Relaxed structures from a DFT study of gaseous AsH(NH2); name: amidohydridoarsenic

They can include metastable forms and fragments. An ion may have rearranged or come apart. Learned potentials proposed many of the starting structures.

The neutral form of AsH(NH2) (1 As, 3 H and 1 N atoms, doublet), relaxed in ωB97X-D3(BJ):
5
pbc="F F F"
As -1.02 0.617 0.535
H 0.113 1.412 1.169
N 0.111 -0.359 -0.521
H -0.274 -1.188 -0.944
H 1.07 -0.483 -0.239

The cation of AsH(NH2) (1 As, 3 H and 1 N atoms, charge +1, singlet), relaxed in ωB97X-D3(BJ):
5
pbc="F F F"
As -0.717 0.929 0.484
H 0.595 1.23 1.191
N -0.083 -0.429 -0.371
H -0.668 -0.966 -1.003
H 0.872 -0.764 -0.3

The anion of AsH(NH2) (1 As, 3 H and 1 N atoms, charge -1, singlet), relaxed in ωB97X-D3(BJ):
5
pbc="F F F"
As -0.419 1.175 -0.533
H -0.485 1.409 1
N 0.229 -0.649 -0.488
H -0.43 -1.241 0.003
H 1.105 -0.694 0.018
